Relaxed point defects in ScTeI (Pmmn)

Each is one defect in a periodic cell, named by the atoms that it adds and removes. Nearby atoms may have rearranged, and its site needn't be the most stable one. Unless it was free, the lattice is the bulk crystal's, which may come from another functional.

One interstitial H atom (HI16Sc16Te16, charge +1), loosely relaxed in HSE06:
49
Lattice="-8.1666 0 8.4868 -8.1666 0 -8.4868 -8.1666 -11.6475 0" pbc="T T T"
Sc -15.335 -10.33 -7.449
Sc -11.24 -4.345 -7.402
H -15.346 -7.299 -5.884
I -17.35 -10.162 -5.399
I -13.321 -10.161 -5.403
I -13.321 -4.4 -5.399
I -9.209 -4.368 -5.367
I -11.314 -7.28 -3.163
I -15.335 -7.276 -3.13
I -11.254 -1.453 -3.149
I -7.169 -1.454 -3.133
Sc -17.348 -7.283 -1.066
Sc -13.317 -7.283 -1.068
Sc -9.434 -7.285 -1.089
Sc -13.282 -1.465 -1.123
Sc -9.222 -1.455 -1.125
Sc -5.117 -1.456 -1.124
Te -21.444 -10.184 -0.991
Te -17.368 -10.186 -0.975
Te -13.3 -10.188 -0.972
Te -9.227 -10.184 -0.992
Te -17.367 -4.374 -0.974
Te -13.297 -4.373 -0.973
Te -9.225 -4.378 -0.987
Te -5.109 -4.38 -0.989
Te -7.157 -7.273 0.916
Te -15.334 -1.496 0.946
Te -7.169 -1.413 0.944
Te -19.362 -7.279 1.028
Te -15.333 -7.278 0.998
Te -11.307 -7.279 1.032
Sc -7.166 -4.223 1.043
Te -11.251 -1.453 0.954
Te -3.086 -1.454 0.953
Sc -19.406 -10.207 1.083
Sc -15.335 -10.169 1.1
Sc -11.261 -10.209 1.086
Sc -15.333 -4.385 1.098
Sc -11.26 -4.344 1.088
I -17.38 -10.187 3.122
I -13.29 -10.192 3.122
I -13.291 -4.358 3.123
I -9.18 -4.395 3.09
I -11.18 -7.281 5.32
I -11.253 -1.452 5.339
I -7.168 -1.461 5.354
I -15.335 -7.278 5.634
Sc -13.063 -7.286 7.388
Sc -9.222 -1.464 7.364

One interstitial H atom (HI16Sc16Te16, charge -1), relaxed in HSE06:
49
Lattice="-8.1666 0 8.4868 -8.1666 0 -8.4868 -8.1666 -11.6475 0" pbc="T T T"
Sc -15.322 -10.185 -7.41
Sc -11.239 -4.308 -7.425
I -17.441 -10.215 -5.518
I -13.286 -10.183 -5.37
I -13.277 -4.342 -5.389
I -9.201 -4.346 -5.388
I -11.236 -7.066 -3.208
I -11.242 -1.461 -3.111
I -7.19 -1.495 -3.121
I -15.218 -7.273 -3.015
Te -13.439 -10.268 -1.103
Te -9.042 -10.269 -1.102
Sc -17.314 -7.313 -1.083
Sc -13.274 -1.509 -1.069
Sc -9.208 -1.508 -1.069
Sc -5.117 -1.512 -1.093
Te -21.431 -10.213 -0.978
Te -17.383 -10.213 -0.979
Sc -12.993 -7.435 -0.977
Sc -9.484 -7.434 -0.974
Te -17.349 -4.395 -0.979
Te -5.13 -4.394 -0.977
Te -13.255 -4.405 -0.939
Te -9.226 -4.406 -0.938
H -11.24 -8.573 -0.81
Sc -11.241 -9.95 0.745
Te -3.076 -1.399 0.928
Te -19.406 -7.251 0.96
Te -15.252 -7.296 0.961
Te -7.224 -7.296 0.965
Te -15.328 -1.472 0.965
Te -7.154 -1.472 0.966
Te -11.242 -1.411 0.994
Sc -15.326 -10.186 1.076
Sc -19.407 -10.145 1.086
Sc -15.302 -4.386 1.084
Sc -7.179 -4.386 1.086
Sc -11.241 -4.303 1.131
Te -11.239 -7.12 1.373
I -13.209 -10.215 2.971
I -17.363 -10.181 3.116
I -13.321 -4.275 3.159
I -9.162 -4.271 3.161
I -11.242 -1.479 5.349
I -11.239 -7.283 5.4
I -7.126 -1.492 5.366
I -15.427 -7.272 5.474
Sc -13.33 -7.313 7.406
Sc -9.2 -1.511 7.394

One interstitial H atom (HI16Sc16Te16, atomic moments summing to 0.6 μB), loosely relaxed in HSE06:
49
Lattice="-8.1666 0 8.4868 -8.1666 0 -8.4868 -8.1666 -11.6475 0" pbc="T T T"
Sc -15.333 -10.313 -7.456
Sc -11.241 -4.362 -7.412
H -15.336 -7.301 -5.855
I -17.35 -10.168 -5.404
I -13.318 -10.17 -5.404
I -13.323 -4.391 -5.4
I -9.208 -4.357 -5.371
I -11.291 -7.279 -3.161
I -15.335 -7.278 -3.127
I -11.253 -1.451 -3.14
I -7.168 -1.457 -3.126
Sc -17.368 -7.284 -1.075
Sc -13.298 -7.283 -1.076
Sc -9.392 -7.286 -1.071
Sc -13.283 -1.465 -1.103
Sc -9.221 -1.455 -1.105
Sc -5.117 -1.454 -1.104
Te -21.445 -10.198 -0.998
Te -17.369 -10.197 -0.987
Te -13.3 -10.197 -0.985
Te -9.224 -10.198 -0.994
Te -17.368 -4.365 -0.984
Te -13.297 -4.363 -0.983
Te -9.225 -4.366 -0.993
Te -5.11 -4.365 -0.996
Te -7.164 -7.273 0.933
Te -19.357 -7.279 1.039
Te -15.333 -7.277 0.996
Te -11.312 -7.279 1.043
Sc -7.166 -4.24 1.031
Te -15.334 -1.494 0.961
Te -11.251 -1.453 0.967
Te -3.086 -1.454 0.967
Te -7.168 -1.413 0.959
Sc -19.407 -10.19 1.071
Sc -15.334 -10.152 1.084
Sc -11.261 -10.191 1.074
Sc -15.333 -4.4 1.084
Sc -11.259 -4.362 1.077
I -17.379 -10.197 3.114
I -13.291 -10.201 3.115
I -13.294 -4.35 3.116
I -9.177 -4.389 3.086
I -11.207 -7.278 5.326
I -11.252 -1.451 5.348
I -7.167 -1.459 5.36
I -15.337 -7.278 5.563
Sc -13.11 -7.286 7.411
Sc -9.22 -1.465 7.383
